Relaxed crystal structures

CaPbTi2O6 (Pmn21), relaxed in r2SCANh:
{"group": "Pmn2_1", "cell": {"a": 7.707, "b": 5.52, "c": 5.5}, "sites": [["Ca", "2a", 0, 0.7825, 0.03], ["Pb", "2a", 0, 0.2642, 0.5395], ["Ti", "4b", 0.2524, 0.2506, 0.0392], ["O", "2a", 0, 0.2369, 0.0541], ["O", "2a", 0, 0.7448, 0.4562], ["O", "4b", 0.2299, 0.022, 0.743], ["O", "4b", 0.216, 0.5348, 0.8005]]}

NaCa2BiTi4O12 (Pm), relaxed in r2SCANh:
{"group": "Pm", "cell": {"a": 5.463, "b": 7.664, "c": 5.497, "beta": 88.46}, "sites": [["Bi", "1a", -0.0647, 0, -0.0417], ["Na", "1a", 0.4706, 0, 0.4816], ["Ca", "1b", -0.002, 0.5, 0.9558], ["Ca", "1b", 0.4921, 0.5, 0.4542], ["Ti", "2c", -0.0175, 0.2511, 0.4771], ["Ti", "2c", 0.4825, 0.2583, -0.0203], ["O", "1a", 0.0448, 0, 0.5514], ["O", "1a", 0.5077, 0, 0.9663], ["O", "1b", 0.9377, 0.5, 0.502], ["O", "1b", 0.5661, 0.5, 0.0316], ["O", "2c", 0.722, 0.2193, 0.2947], ["O", "2c", 0.8046, 0.2447, 0.801], ["O", "2c", 0.2948, 0.2971, 0.7243], ["O", "2c", 0.2227, 0.2769, 0.2201]]}

CaCdTi2O6 (P21/m), relaxed in r2SCANh:
{"group": "P2_1/m", "cell": {"a": 5.328, "b": 7.642, "c": 5.387, "beta": 89.74}, "sites": [["Ca", "2e", 0.9919, 0.25, 0.0382], ["Cd", "2e", 0.5013, 0.25, 0.5312], ["Ti", "2c", 0, 0, 0.5], ["Ti", "2b", 0.5, 0, 0], ["O", "2e", 0.0809, 0.25, 0.5015], ["O", "2e", 0.4313, 0.25, 0.9545], ["O", "4f", 0.7046, 0.053, 0.2947], ["O", "4f", 0.8015, 0.0248, 0.8004]]}

CaCdTi2O6 (Pm), relaxed in r2SCANh:
{"group": "Pm", "cell": {"a": 5.34, "b": 7.636, "c": 5.398, "beta": 89.32}, "sites": [["Ca", "1a", 0.0099, 0, 0.0452], ["Ca", "1b", 0.025, 0.5, 0.9708], ["Cd", "1a", 0.5243, 0, 0.543], ["Cd", "1b", 0.5241, 0.5, 0.48], ["Ti", "2c", 0.0275, 0.251, 0.5117], ["Ti", "2c", 0.5203, 0.248, 0.0167], ["O", "1a", 0.0982, 0, 0.5033], ["O", "1b", 0.9375, 0.5, 0.4995], ["O", "1a", 0.4461, 0, 0.9575], ["O", "1b", 0.5832, 0.5, 0.0492], ["O", "2c", 0.7168, 0.1968, 0.2957], ["O", "2c", 0.3091, 0.3033, 0.7055], ["O", "2c", 0.8155, 0.2243, 0.8005], ["O", "2c", 0.2114, 0.2731, 0.199]]}

CaZnTi2O6 (P42mc), relaxed in r2SCANh:
{"group": "P4_2mc", "cell": {"a": 7.435, "c": 7.544}, "sites": [["Ca", "2a", 0, 0, 0.23], ["Ca", "2b", 0.5, 0.5, 0.7831], ["Zn", "2c", 0, 0.5, 0.2691], ["Zn", "2c", 0, 0.5, 0.7539], ["Ti", "8f", 0.2478, 0.2533, 0.012], ["O", "4d", 0.1913, 0, 0.4701], ["O", "4e", 0.3089, 0.5, 0.5385], ["O", "4d", 0.2981, 0, 0.077], ["O", "4e", 0.2029, 0.5, 0.9287], ["O", "8f", 0.193, 0.3078, 0.2531]]}

LiCa2BiTi4O12 (P42mc), relaxed in r2SCANh:
{"group": "P4_2mc", "cell": {"a": 7.605, "c": 7.675}, "sites": [["Ca", "2a", 0, 0, 0.24], ["Ca", "2b", 0.5, 0.5, 0.7756], ["Bi", "2c", 0, 0.5, 0.318], ["Li", "2c", 0, 0.5, 0.7579], ["Ti", "8f", 0.2425, 0.2598, 0.0136], ["O", "4d", 0.1921, 0, 0.4838], ["O", "4e", 0.3029, 0.5, 0.52], ["O", "4d", 0.3032, 0, 0.0413], ["O", "4e", 0.2029, 0.5, 0.9581], ["O", "8f", 0.2175, 0.2813, 0.2539]]}

Ca2CdZnTi4O12 (Pmmn), relaxed in r2SCANh:
{"group": "Pmmn", "origin": 2, "cell": {"a": 7.543, "b": 7.639, "c": 7.443}, "sites": [["Ca", "2a", 0.25, 0.25, 0.2295], ["Cd", "2a", 0.25, 0.25, 0.7305], ["Ca", "2b", 0.25, 0.75, 0.2651], ["Zn", "2b", 0.25, 0.75, 0.7593], ["Ti", "4c", 0, 0, 0], ["Ti", "4d", 0, 0, 0.5], ["O", "4e", 0.25, 0.0623, 0.9589], ["O", "4e", 0.25, 0.5628, 0.5624], ["O", "4f", 0.059, 0.25, 0.4953], ["O", "4f", 0.5596, 0.25, 0.0442], ["O", "8g", 0.4443, 0.5187, 0.2502]]}

CaHgTi2O6 (Cmcm), relaxed in r2SCANh:
{"group": "Cmcm", "cell": {"a": 7.618, "b": 7.602, "c": 7.692}, "sites": [["Ca", "4c", 0, 0.0118, 0.25], ["Hg", "4c", 0, 0.5104, 0.25], ["Ti", "8d", 0.25, 0.25, 0], ["O", "8e", 0.201, 0, 0], ["O", "8f", 0, 0.2855, 0.0576], ["O", "8g", 0.1953, 0.7415, 0.25]]}

CaHgTi2O6 (Ama2), relaxed in r2SCANh:
{"group": "Ama2", "cell": {"a": 7.678, "b": 7.589, "c": 7.685}, "sites": [["Ca", "4b", 0.25, 0.0105, 0], ["Hg", "4b", 0.25, 0.0108, 0.4891], ["Ti", "8c", 0.001, 0.2536, 0.243], ["O", "4a", 0, 0, 0.2078], ["O", "4a", 0, 0, 0.8068], ["O", "4b", 0.25, 0.2408, 0.702], ["O", "4b", 0.25, 0.2428, 0.3117], ["O", "8c", 0.0581, 0.2861, 0.0085]]}

Ca2Hg2Ti3GeO12 (P21/c), relaxed in r2SCANh:
{"group": "P2_1/n", "cell": {"a": 7.577, "b": 7.645, "c": 7.555, "beta": 90.13}, "sites": [["Ca", "4e", 0.7541, 0.2495, 0.7625], ["Hg", "4e", 0.7505, 0.2486, 0.26], ["Ge", "2a", 0, 0, 0], ["Ti", "2b", 0.5, 0, 0], ["Ti", "2d", 0, 0, 0.5], ["Ti", "2c", 0.5, 0, 0.5], ["O", "4e", 0.9531, -0.0067, 0.7551], ["O", "4e", 0.5472, 1.0065, 0.7501], ["O", "4e", 0.7559, 0.0563, 0.0357], ["O", "4e", 0.7497, 0.9455, 0.4677], ["O", "4e", 0.9474, 0.2506, 0.4992], ["O", "4e", 0.5523, 0.2553, 0.4843]]}

Ca2Hg2ZrTi3O12 (P21/c), relaxed in r2SCAN:
{"group": "P2_1/n", "cell": {"a": 7.752, "b": 7.817, "c": 7.717, "beta": 89.53}, "sites": [["Ca", "4e", 0.7398, 0.2504, 0.7669], ["Hg", "4e", 0.7504, 0.2523, 0.2614], ["Zr", "2a", 0, 0, 0], ["Ti", "2b", 0.5, 0, 0], ["Ti", "2d", 0, 0, 0.5], ["Ti", "2c", 0.5, 0, 0.5], ["O", "4e", 0.9412, 0.0144, 0.7406], ["O", "4e", 0.55, -0.0141, 0.7498], ["O", "4e", 0.7404, 0.0629, 0.036], ["O", "4e", 0.7504, 0.9398, 0.46], ["O", "4e", 0.9499, 0.2496, 0.4737], ["O", "4e", 0.5639, 0.2411, 0.5053]]}

CaHgTi2O6 (Pmn21), relaxed in r2SCAN:
{"group": "Pmn2_1", "cell": {"a": 7.645, "b": 5.513, "c": 5.411}, "sites": [["Ca", "2a", 0, 0.8077, 0.01], ["Hg", "2a", 0, 0.2397, 0.514], ["Ti", "4b", 0.2499, 0.2705, 0.0063], ["O", "2a", 0, 0.2349, 0.1073], ["O", "2a", 0, 0.7291, 0.4533], ["O", "4b", 0.2115, 0.0466, 0.7432], ["O", "4b", 0.2101, 0.5493, 0.8289]]}

Ca3HgTi4O12 (P21/m), relaxed in r2SCANh:
{"group": "P2_1/m", "cell": {"a": 7.64, "b": 7.632, "c": 7.628, "beta": 89.3}, "sites": [["Ca", "2e", 0.0143, 0.25, 0.0196], ["Ca", "2e", 0.5169, 0.25, 0.526], ["Ca", "2e", 0.5278, 0.25, 0.0166], ["Hg", "2e", 0.0082, 0.25, 0.5119], ["Ti", "4f", 0.2567, 0.0027, 0.2443], ["Ti", "4f", 0.2463, -0.0015, 0.7417], ["O", "2e", 0.2852, 0.25, 0.2034], ["O", "2e", 0.7861, 0.25, 0.711], ["O", "2e", 0.695, 0.25, 0.2727], ["O", "2e", 0.2014, 0.25, 0.7705], ["O", "4f", 0.5016, 0.043, 0.7915], ["O", "4f", 0.9983, 0.0518, 0.2853], ["O", "4f", 0.79, 0.0348, -0.0002], ["O", "4f", 0.2986, 0.0289, 0.4991]]}

Ca3HgTi4O12 (P42mc), relaxed in r2SCANh:
{"group": "P4_2mc", "cell": {"a": 7.616, "c": 7.687}, "sites": [["Ca", "2a", 0, 0, 0.245], ["Ca", "2b", 0.5, 0.5, 0.7879], ["Hg", "2c", 0, 0.5, 0.275], ["Ca", "2c", 0, 0.5, 0.7641], ["Ti", "8f", 0.2484, 0.2521, 0.019], ["O", "4d", 0.2172, 0, 0.4729], ["O", "4e", 0.2842, 0.5, 0.5508], ["O", "4d", 0.2697, 0, 0.0625], ["O", "4e", 0.2309, 0.5, 0.9608], ["O", "8f", 0.21, 0.2898, 0.2616]]}

Ca3HgTi4O12 (P42212), relaxed in r2SCANh:
{"group": "P4_22_12", "cell": {"a": 7.655, "c": 7.649}, "sites": [["Ca", "2a", 0, 0, 0], ["Ca", "4d", 0, 0.5, 0.0228], ["Hg", "2b", 0, 0, 0.5], ["Ti", "8g", 0.2473, 0.752, 0.7491], ["O", "4e", 0.2731, 0.2731, 0], ["O", "4f", 0.1957, 0.1957, 0.5], ["O", "8g", 0.0074, 0.7138, 0.7874], ["O", "8g", 0.0103, 0.7703, 0.1991]]}
